Relaxed point defects in NbMg2Na3O6 (P6322)

Each is one defect in a periodic cell, named by the atoms that it adds and removes. Nearby atoms may have rearranged, and its site needn't be the most stable one. Unless it was free, the lattice is the bulk crystal's, which may come from another functional.

One Nb vacancy (Mg16Na24Nb7O48, net moment 5 μB), relaxed in r2SCAN:
95
Lattice="-10.5999 0 0 5.3 -9.1798 0 0 0 10.8457" pbc="T T T"
Na 1.748 -9.162 0.003
Na -0.889 -7.675 0.003
Na -0.924 -4.588 0.002
Na 1.786 -3.096 0.002
Na -6.159 -1.523 0.003
Na -0.862 -1.496 0.002
Na -6.165 -7.64 0.051
Na -3.551 -6.109 0.051
Na -6.184 -4.611 0.051
O -4.366 -7.738 1.554
O 0.843 -7.578 1.614
O -1.668 -6.12 1.609
O 3.432 -6.12 1.554
O 0.843 -4.661 1.614
O -4.366 -4.502 1.554
O -7.116 -2.975 1.609
O -1.808 -2.989 1.614
O -9.635 -1.529 1.614
O -4.334 -1.531 1.614
O -7.109 -0.071 1.614
O -1.816 -0.085 1.609
Mg -5.3 -9.165 2.711
Mg -2.664 -7.642 2.711
Mg 2.664 -7.642 2.711
Nb 0 -6.12 2.711
Mg -7.937 -4.597 2.711
Mg -2.663 -4.597 2.711
Mg -5.3 -3.076 2.711
Mg 0 -3.06 2.711
Nb -7.95 -1.53 2.711
Nb -2.65 -1.53 2.711
Mg -5.3 0 2.711
O -0.843 -7.578 3.809
O 1.668 -6.12 3.814
O -0.843 -4.661 3.808
O -8.791 -2.989 3.808
O -3.484 -2.975 3.814
O -6.266 -1.531 3.809
O -0.965 -1.529 3.808
O -8.784 -0.085 3.814
O -3.491 -0.071 3.809
O 4.366 -7.738 3.869
O -3.432 -6.12 3.869
O -6.234 -4.502 3.869
Na -1.748 -9.162 5.42
Na 0.889 -7.675 5.42
Na -4.435 -7.64 5.372
Na -7.049 -6.109 5.372
Na -4.416 -4.611 5.372
Na 0.924 -4.588 5.421
Na -1.786 -3.096 5.421
Na -4.441 -1.523 5.42
Na 0.862 -1.496 5.421
Na -1.707 -6.091 5.48
Na -7.122 -3.023 5.48
Na -1.771 -0.066 5.48
O -3.494 -9.104 7.04
O 1.806 -9.11 7.045
O -0.963 -7.65 7.045
O 4.333 -7.653 7.039
O -3.489 -6.191 7.039
O 1.813 -6.192 7.04
O -6.144 -4.516 7.039
O -0.838 -4.519 7.043
O -3.618 -3.064 7.04
O 1.683 -3.056 7.043
O -6.143 -1.599 7.045
O -0.844 -1.605 7.043
Mg -5.3 -9.175 8.134
Nb -2.654 -7.648 8.134
Nb 2.654 -7.648 8.134
Mg -5.3 -6.12 8.134
Mg 0 -6.123 8.134
Mg -7.946 -4.592 8.134
Mg -2.654 -4.592 8.134
Nb -5.3 -3.064 8.134
Nb 0 -3.06 8.134
Mg -7.947 -1.528 8.134
Mg -2.653 -1.528 8.134
Mg -5.3 0 8.134
O -1.806 -9.11 9.224
O 3.494 -9.104 9.229
O -4.333 -7.653 9.23
O 0.963 -7.65 9.224
O -1.813 -6.192 9.229
O 3.489 -6.191 9.23
O -4.456 -4.516 9.23
O 0.838 -4.519 9.226
O -6.982 -3.064 9.229
O -1.683 -3.056 9.226
O -4.457 -1.599 9.224
O 0.844 -1.605 9.226
Na 1.707 -6.091 10.788
Na -3.478 -3.023 10.788
Na -8.829 -0.066 10.788
